Relaxed surfaces of Nb3Si (Pm-3n)

Miller indices refer to the conventional cell with roughly a = 5.1 Å. A slab's termination, or an adsorbate's site, needn't be the most stable one. Unless it was free, the lattice is the bulk crystal's, which may come from another functional.

A (100) slab (18 Nb and 6 Si atoms), relaxed in r2SCAN with the first 8 atoms held:
24
Lattice="5.0978 0 0 0 5.0978 0 0 0 28.799" pbc="T T F"
Nb 0 2.549 12.488
Nb 1.274 0 13.762
Nb 3.823 0 13.762
Si 2.549 2.549 13.762
Nb 0 2.549 15.037
Si 0 0 16.311
Nb 2.549 1.274 16.311
Nb 2.549 3.823 16.311
Nb 0 2.549 7.469
Nb 1.239 0 8.734
Nb 3.859 0 8.734
Si 2.549 2.549 8.722
Nb 0 2.549 9.885
Si 0 0 11.242
Nb 2.549 1.267 11.206
Nb 2.549 3.831 11.206
Nb 0 2.549 17.583
Nb 1.276 0 18.833
Nb 3.822 0 18.833
Si 2.549 2.549 18.807
Nb 0 2.549 20.331
Si 0 0 21.244
Nb 2.549 1.317 21.27
Nb 2.549 3.781 21.27

A (100) slab (36 Nb and 12 Si atoms), relaxed in r2SCAN with the first 18 atoms held:
48
Lattice="5.0978 0 0 0 10.1956 0 0 0 30.0735" pbc="T T F"
Nb 2.549 0 12.488
Nb 2.549 5.098 12.488
Nb 0 1.274 13.762
Si 2.549 2.549 13.762
Nb 0 3.823 13.762
Nb 0 6.372 13.762
Si 2.549 7.647 13.762
Nb 0 8.921 13.762
Nb 2.549 0 15.037
Nb 2.549 5.098 15.037
Si 0 0 16.311
Nb 1.274 2.549 16.311
Nb 3.823 2.549 16.311
Si 0 5.098 16.311
Nb 1.274 7.647 16.311
Nb 3.823 7.647 16.311
Nb 2.549 0 17.586
Nb 2.549 5.098 17.586
Nb 2.549 0 7.5
Nb 0 1.239 8.765
Si 2.549 2.493 8.761
Nb 0 3.864 8.765
Nb 0 6.331 8.765
Si 2.549 7.703 8.761
Nb 0 8.957 8.765
Nb 2.549 5.098 9.735
Nb 2.549 0 9.937
Nb 1.271 2.583 11.222
Nb 3.827 2.583 11.222
Si 0 5.098 11.239
Nb 1.271 7.613 11.222
Nb 3.827 7.613 11.222
Si 0 0 11.263
Nb 0 1.261 18.847
Si 2.549 2.537 18.82
Si 2.549 7.659 18.82
Nb 0 8.935 18.847
Nb 0 3.807 18.856
Nb 0 6.389 18.856
Nb 2.549 5.098 20.141
Nb 2.549 0 20.378
Si 0 0 21.274
Nb 1.319 2.586 21.307
Nb 3.779 2.586 21.307
Si 0 5.098 21.32
Nb 1.319 7.61 21.307
Nb 3.779 7.61 21.307
Nb 2.549 5.098 22.605

A (211) slab (30 Nb and 10 Si atoms), relaxed in r2SCAN:
40
Lattice="7.2094 0 0 0 8.8297 0 0 0 24.1453" pbc="T T F"
Nb 2.565 3.786 7.603
Nb 4.644 8.201 7.603
Nb 1.887 0.5 7.926
Nb 5.323 4.915 7.926
Si 7.199 2.898 8.128
Si 0.01 7.313 8.128
Nb 4.383 2.24 8.483
Nb 2.826 6.655 8.483
Nb 6.263 0.723 9.465
Nb 0.947 5.138 9.465
Nb 1.832 2.159 9.94
Nb 5.377 6.574 9.94
Si 3.59 4.403 10.05
Si 3.62 8.818 10.05
Nb 6.26 3.723 10.529
Nb 0.95 8.138 10.529
Nb 4.513 2.185 11.526
Nb 2.696 6.599 11.526
Si 0 1.472 12.073
Nb 1.76 3.679 12.073
Si 0 5.886 12.073
Nb 5.449 8.094 12.073
Nb 2.696 0.759 12.619
Nb 4.513 5.173 12.619
Nb 6.26 3.635 13.616
Nb 0.95 8.05 13.616
Si 3.59 2.955 14.095
Si 3.62 7.37 14.095
Nb 5.377 0.784 14.205
Nb 1.832 5.199 14.205
Nb 0.947 2.22 14.68
Nb 6.263 6.635 14.68
Nb 2.826 0.703 15.662
Nb 4.383 5.118 15.662
Si 0.01 0.045 16.017
Si 7.199 4.46 16.017
Nb 5.323 2.443 16.219
Nb 1.887 6.858 16.219
Nb 2.565 3.572 16.542
Nb 4.644 7.987 16.542

A (111) slab (48 Nb and 16 Si atoms), relaxed in r2SCAN:
64
Lattice="7.2094 0 0 0 12.4871 0 0 0 26.5529" pbc="T T F"
Si 0.015 12.479 7.73
Nb 2.909 0.504 8.222
Nb 5.333 2.289 8.235
Nb 2.562 3.368 8.244
Nb 6.164 9.702 8.25
Nb 6.6 6.753 8.277
Nb 1.643 8.594 8.266
Si 0 4.147 9.066
Si 3.604 10.424 9.086
Nb 5.37 0.086 9.583
Nb 0.997 1.532 9.604
Nb 4.41 4.605 9.571
Nb 1.785 6.363 9.583
Nb 4.612 7.769 9.575
Nb 0.832 10.849 9.604
Si 3.604 2.08 10.409
Si 7.208 8.322 10.431
Nb 6.272 2.553 11.047
Nb 1.855 4.174 11.046
Nb 6.27 5.766 11.03
Nb 2.69 8.789 11.052
Nb 5.458 10.403 11.054
Nb 2.678 12.01 11.074
Si 3.605 6.245 11.839
Si 7.209 12.484 11.849
Nb 4.525 0.488 12.534
Nb 1.773 2.079 12.53
Nb 4.518 3.684 12.516
Nb 0.922 6.739 12.527
Nb 5.366 8.319 12.53
Nb 0.918 9.913 12.543
Si 7.204 4.168 13.267
Si 3.61 10.4 13.286
Nb 1.831 0.002 14.023
Nb 6.289 1.593 14.018
Nb 2.687 4.656 14.009
Nb 5.448 6.25 14.023
Nb 2.682 7.83 14.026
Nb 6.296 10.885 14.037
Si 3.606 2.084 14.704
Si 0 8.324 14.714
Nb 0.927 2.558 15.479
Nb 5.356 4.165 15.498
Nb 0.915 5.779 15.501
Nb 4.544 8.803 15.523
Nb 1.75 10.395 15.507
Nb 4.542 12.016 15.506
Si 0.001 0.002 16.144
Si 3.606 6.246 16.122
Nb 2.608 0.549 16.949
Nb 2.773 3.719 16.949
Nb 5.444 1.995 16.97
Nb 6.203 6.799 16.977
Nb 1.82 8.206 16.97
Nb 6.404 9.963 16.982
Si 0 4.144 17.467
Si 3.605 10.421 17.487
Nb 0.696 1.577 18.331
Nb 4.65 4.866 18.303
Nb 1.962 5.975 18.287
Nb 4.214 7.816 18.276
Nb 1.043 11.2 18.309
Nb 5.481 12.279 18.318
Si 3.589 2.089 18.823

A (110) slab (18 Nb and 6 Si atoms), relaxed in r2SCAN with the first 8 atoms held:
24
Lattice="5.0978 0 0 0 7.2094 0 0 0 24.6929" pbc="T T F"
Si 0 0 10.995
Si 2.549 3.605 10.995
Nb 2.549 0.901 11.896
Nb 0 2.704 11.896
Nb 1.274 5.407 12.797
Nb 3.823 5.407 12.797
Nb 0 0.901 13.698
Nb 2.549 2.704 13.698
Si 0 3.768 7.714
Si 2.549 7.047 7.714
Nb 2.549 4.388 8.226
Nb 0 6.426 8.226
Nb 1.274 1.802 9.158
Nb 3.823 1.802 9.158
Nb 0 4.604 10.164
Nb 2.549 6.21 10.164
Si 0 3.619 14.55
Si 2.549 7.195 14.55
Nb 2.549 4.567 15.62
Nb 0 6.247 15.62
Nb 1.274 1.802 16.253
Nb 3.823 1.802 16.253
Nb 0 4.269 17.141
Nb 2.549 6.545 17.141

A (210) slab (60 Nb and 20 Si atoms), relaxed in r2SCAN with the first 30 atoms held:
80
Lattice="5.0978 0 0 0 22.7981 0 0 0 26.1791" pbc="T T F"
Si 0 9.119 11.38
Si 0 20.518 11.38
Nb 0 2.28 11.95
Nb 0 13.679 11.95
Si 2.549 1.14 12.52
Nb 2.549 3.99 12.52
Nb 1.274 6.839 12.52
Nb 3.823 6.839 12.52
Nb 2.549 9.689 12.52
Si 2.549 12.539 12.52
Nb 2.549 15.389 12.52
Nb 1.274 18.239 12.52
Nb 3.823 18.239 12.52
Nb 2.549 21.088 12.52
Nb 0 0 13.09
Nb 0 11.399 13.09
Si 0 4.56 13.659
Si 0 15.959 13.659
Nb 0 9.119 14.229
Nb 0 20.518 14.229
Nb 1.274 2.28 14.799
Nb 3.823 2.28 14.799
Nb 2.549 5.13 14.799
Si 2.549 7.979 14.799
Nb 2.549 10.829 14.799
Nb 1.274 13.679 14.799
Nb 3.823 13.679 14.799
Nb 2.549 16.529 14.799
Si 2.549 19.378 14.799
Nb 2.549 22.228 14.799
Nb 0 0.101 7.536
Nb 2.549 1.636 7.974
Nb 2.549 7.229 8.028
Nb 2.549 18.595 7.989
Nb 1.349 4.535 8.112
Nb 3.749 4.535 8.112
Si 2.549 10.139 8.133
Nb 2.549 12.854 8.075
Nb 1.353 15.905 8.112
Nb 3.745 15.905 8.112
Si 2.549 21.722 8.061
Nb 0 9.377 8.604
Nb 0 20.637 8.618
Si 0 2.227 9.192
Si 0 13.692 9.185
Nb 0 18.234 9.531
Nb 0 6.898 9.584
Nb 2.549 2.84 10.207
Nb 2.549 8.48 10.201
Nb 1.269 11.42 10.223
Nb 3.829 11.42 10.223
Nb 2.549 14.248 10.171
Nb 2.549 19.917 10.15
Nb 1.275 0.006 10.26
Nb 3.823 0.006 10.26
Si 2.549 5.697 10.311
Si 2.549 17.125 10.292
Nb 0 4.561 10.77
Nb 0 15.943 10.805
Nb 0 6.778 15.282
Nb 0 18.195 15.294
Si 0 0.032 15.848
Si 0 11.407 15.842
Nb 0 4.529 16.52
Nb 0 15.944 16.545
Si 2.549 3.418 16.95
Si 2.549 14.85 16.928
Nb 1.268 9.162 16.991
Nb 3.83 9.162 16.991
Nb 1.321 20.501 16.977
Nb 3.777 20.501 16.977
Nb 2.549 0.654 17.056
Nb 2.549 6.398 17.176
Nb 2.549 12.036 17.193
Nb 2.549 17.838 17.159
Nb 0 2.172 17.482
Nb 0 13.5 17.59
Si 0 6.908 17.882
Si 0 18.313 17.907
Nb 0 11.269 18.492

A (221) slab (84 Nb and 28 Si atoms), relaxed in r2SCAN:
112
Lattice="11.3991 0 0 -4.5596 13.6789 0 0 0 26.6749" pbc="T T F"
Nb -0.45 8.104 7.546
Nb 1.799 1.214 7.596
Si 2.216 8.444 7.692
Nb -1.378 5.44 8.038
Nb -3.68 12.266 8.053
Nb 10.475 0.822 8.303
Nb 8.186 7.666 8.322
Nb 1.204 10.916 8.257
Nb 3.483 4.24 8.372
Si 5.744 5.633 8.506
Si 3.401 12.395 8.505
Nb 1.06 6.087 8.757
Nb -1.235 12.863 8.809
Nb 4.087 9.773 8.987
Nb 0.69 2.979 9.061
Nb 6.399 2.979 9.092
Nb -1.588 9.844 9.065
Si 9.166 3.083 9.303
Si 6.856 9.908 9.307
Nb 3.425 6.825 9.489
Nb 1.143 13.592 9.546
Nb 3.41 2.138 9.825
Nb 7.996 5.594 9.88
Nb 5.69 12.445 9.871
Si -1.112 7.254 10.043
Nb 1.098 8.993 9.99
Si 1.154 0.399 10.063
Nb 7.932 0.782 10.342
Nb 5.699 7.619 10.364
Nb 5.114 4.447 10.786
Nb -0.524 4.605 10.76
Si 2.307 4.563 10.832
Nb 2.837 11.281 10.814
Nb -2.82 11.435 10.765
Si 0.019 11.419 10.857
Nb 10.281 1.488 11.189
Nb 8.012 8.332 11.19
Nb 3.464 0.201 11.623
Nb 7.938 3.634 11.649
Nb 1.179 7.026 11.636
Si 3.441 8.725 11.646
Nb 5.668 10.477 11.643
Si 5.708 1.885 11.664
Nb 1.154 2.316 12.052
Nb -1.14 9.156 12.074
Nb -1.725 6.057 12.516
Nb 4.026 6.114 12.456
Si 6.846 6.08 12.496
Nb -4.017 12.899 12.507
Nb 1.729 12.949 12.451
Si 4.546 12.921 12.494
Nb 3.431 3.021 12.91
Nb 1.157 9.875 12.921
Nb 7.999 1.693 13.307
Si -1.14 3.42 13.337
Nb 5.725 8.538 13.309
Si -3.42 10.259 13.337
Nb 1.12 5.147 13.368
Nb -1.166 11.98 13.366
Nb 5.688 3.818 13.765
Nb 3.403 10.643 13.754
Nb 5.093 0.725 14.219
Si 2.274 0.759 14.179
Nb 10.844 0.782 14.159
Si 0.014 7.597 14.181
Nb 2.83 7.569 14.224
Nb 8.577 7.619 14.168
Nb 7.965 4.523 14.623
Nb 5.699 11.363 14.6
Nb 1.182 3.206 15.026
Si 3.411 4.954 15.011
Nb -1.108 10.041 15.032
Si 1.119 11.793 15.029
Nb 3.381 13.492 15.039
Nb 5.655 6.639 15.052
Nb -1.162 5.352 15.486
Nb -3.452 12.186 15.485
Si 6.812 2.277 15.842
Si 4.541 9.1 15.818
Nb 9.643 2.234 15.915
Nb 4.005 2.393 15.888
Nb 7.379 9.083 15.91
Nb 1.722 9.238 15.861
Nb 1.188 6.058 16.333
Nb -1.139 12.9 16.311
Si 7.966 6.44 16.612
Si 5.671 13.265 16.632
Nb 3.461 11.525 16.685
Nb 1.124 1.246 16.795
Nb 5.709 4.701 16.85
Nb -1.13 8.074 16.803
Nb 3.416 6.926 17.129
Nb 5.694 0.014 17.186
Si -0.046 3.757 17.372
Si -2.296 10.61 17.367
Nb 2.72 3.86 17.583
Nb 8.429 3.861 17.614
Nb 6.148 10.675 17.61
Nb 0.472 10.745 17.688
Nb 8.06 0.752 17.918
Nb 5.795 7.655 17.866
Si 3.376 1.207 18.169
Si 1.159 8.124 18.169
Nb 5.636 2.599 18.303
Nb -1.356 6.018 18.372
Nb 3.355 9.602 18.418
Nb -3.626 12.852 18.353
Nb 10.498 1.399 18.637
Nb 8.24 8.253 18.622
Si 2.344 12.074 18.983
Nb 7.321 5.625 19.079
Nb 5.01 12.415 19.129

A (321) slab (48 Nb and 16 Si atoms), relaxed in r2SCAN with the first 24 atoms held:
64
Lattice="8.8297 0 0 2.9432 11.0125 0 0 0 25.6796" pbc="T T F"
Nb 8.094 4.916 11.137
Nb 6.622 7.669 11.137
Nb 2.207 1.18 11.477
Nb 3.679 6.686 11.477
Si 4.415 9.439 11.477
Si 8.83 9.439 11.477
Nb 8.094 0.197 11.818
Nb 6.622 2.95 11.818
Nb 5.151 0.983 12.499
Nb 3.679 3.736 12.499
Nb 0.736 2.753 12.84
Si 1.472 5.506 12.84
Si 5.886 5.506 12.84
Nb 2.207 8.259 12.84
Nb 8.094 7.276 13.18
Nb 6.622 10.029 13.18
Nb 5.151 8.063 13.862
Nb 3.679 10.816 13.862
Si 2.943 1.573 14.202
Si 7.358 1.573 14.202
Nb 8.094 4.326 14.202
Nb 9.565 9.833 14.202
Nb 5.151 3.343 14.543
Nb 3.679 6.096 14.543
Nb 8.194 1.82 7.593
Si 5.973 10.214 7.734
Si 10.127 10.373 7.677
Nb 4.98 1.014 7.762
Nb 3.755 3.82 7.986
Nb 9.334 4.472 8.44
Nb 2.252 1.826 8.488
Nb 8.158 8.937 8.686
Nb 6.665 3.413 8.786
Si 7.281 6.31 8.941
Si 2.912 6.271 8.952
Nb 5.039 8.075 9.012
Nb 3.68 10.836 9.08
Nb 11.034 8.831 9.744
Nb 6.552 0.663 9.83
Nb 5.143 5.07 10.08
Si 4.395 2.35 10.185
Si 8.821 2.347 10.178
Nb 6.702 10.591 10.199
Nb 2.167 4.089 10.38
Nb 9.534 6.893 10.421
Nb 2.225 4.094 15.241
Nb 9.632 6.891 15.265
Si 7.372 8.641 15.469
Si 2.968 8.659 15.47
Nb 6.637 5.909 15.587
Nb 5.082 0.431 15.663
Nb 0.682 2.131 15.837
Nb 5.191 10.381 16.029
Nb 8.039 0.137 16.466
Nb 6.747 2.981 16.566
Si 4.479 4.76 16.744
Si 8.88 4.751 16.735
Nb 3.596 2.19 16.779
Nb 5.145 7.605 16.873
Nb 9.604 9.061 17.124
Nb 2.454 6.621 17.282
Nb 7.978 7.172 17.717
Nb 6.971 9.799 17.82
Nb 3.547 9.14 18.036

A (310) slab (84 Nb and 28 Si atoms), relaxed in r2SCAN:
112
Lattice="5.0978 0 0 0 32.2414 0 0 0 26.0645" pbc="T T F"
Nb 1.343 29.736 7.666
Nb 3.754 29.736 7.666
Nb 2.549 16.701 7.822
Nb 2.549 0.158 7.866
Nb 0 4.48 7.964
Nb 0 20.712 7.962
Si 2.549 3.254 8.321
Si 2.549 19.417 8.272
Si 0 11.1 8.415
Si 0 27.401 8.448
Nb 2.549 5.946 8.58
Nb 0 18.249 8.636
Nb 2.549 22.141 8.599
Nb 0 2.097 8.717
Nb 1.321 8.827 9.083
Nb 3.777 8.827 9.083
Nb 1.325 25.005 9.13
Nb 3.773 25.005 9.13
Nb 2.549 11.468 9.213
Nb 2.549 27.713 9.323
Nb 0 31.823 9.325
Nb 0 15.855 9.443
Si 2.549 14.569 9.791
Si 0 6.373 9.891
Si 0 22.564 9.91
Si 2.549 30.604 9.943
Nb 0 13.276 10.066
Nb 2.549 17.382 10.141
Nb 2.549 1.184 10.151
Nb 0 29.402 10.315
Nb 1.274 4.02 10.634
Nb 3.824 4.02 10.634
Nb 1.269 20.192 10.607
Nb 3.828 20.192 10.607
Nb 2.549 6.837 10.97
Nb 0 10.889 11.028
Nb 2.549 22.978 10.999
Nb 0 27.007 11.134
Si 0 1.6 11.442
Si 2.549 9.682 11.412
Si 0 17.776 11.417
Si 2.549 25.791 11.505
Nb 2.549 12.466 11.671
Nb 0 8.447 11.796
Nb 0 24.58 11.841
Nb 2.549 28.586 11.933
Nb 1.273 15.317 12.141
Nb 3.825 15.317 12.141
Nb 1.272 31.414 12.28
Nb 3.826 31.414 12.28
Nb 2.549 2.051 12.62
Nb 0 6.032 12.639
Nb 2.549 18.157 12.595
Nb 0 22.156 12.659
Si 0 12.92 12.942
Si 2.549 4.836 13.032
Si 2.549 20.957 13.032
Si 0 28.994 13.122
Nb 0 3.64 13.425
Nb 2.549 7.622 13.444
Nb 0 19.758 13.406
Nb 2.549 23.757 13.469
Nb 1.272 10.5 13.784
Nb 3.826 10.5 13.784
Nb 1.273 26.597 13.924
Nb 3.825 26.597 13.924
Nb 2.549 13.328 14.132
Nb 0 17.333 14.224
Nb 0 1.226 14.269
Nb 2.549 29.448 14.393
Si 0 8.073 14.623
Si 2.549 16.122 14.559
Si 0 24.138 14.647
Si 2.549 32.232 14.652
Nb 0 14.907 14.93
Nb 0 31.024 15.037
Nb 2.549 2.835 15.095
Nb 2.549 18.936 15.065
Nb 1.274 5.653 15.43
Nb 3.824 5.653 15.43
Nb 1.269 21.722 15.457
Nb 3.828 21.722 15.457
Nb 0 12.512 15.749
Nb 2.549 8.488 15.913
Nb 2.549 24.532 15.924
Nb 0 28.638 15.998
Si 2.549 11.31 16.121
Si 0 3.3 16.174
Si 0 19.35 16.154
Si 2.549 27.344 16.273
Nb 0 26.059 16.622
Nb 0 10.091 16.74
Nb 2.549 14.201 16.741
Nb 1.325 16.908 16.934
Nb 3.773 16.908 16.934
Nb 2.549 30.446 16.852
Nb 1.321 0.845 16.982
Nb 3.777 0.845 16.982
Nb 0 7.575 17.347
Nb 0 23.665 17.429
Nb 2.549 3.726 17.485
Nb 2.549 19.773 17.466
Si 0 14.512 17.617
Si 0 30.814 17.65
Si 2.549 6.419 17.744
Si 2.549 22.497 17.792
Nb 0 5.192 18.101
Nb 0 21.202 18.102
Nb 2.549 9.514 18.199
Nb 2.549 25.213 18.243
Nb 1.343 12.178 18.398
Nb 3.754 12.178 18.398
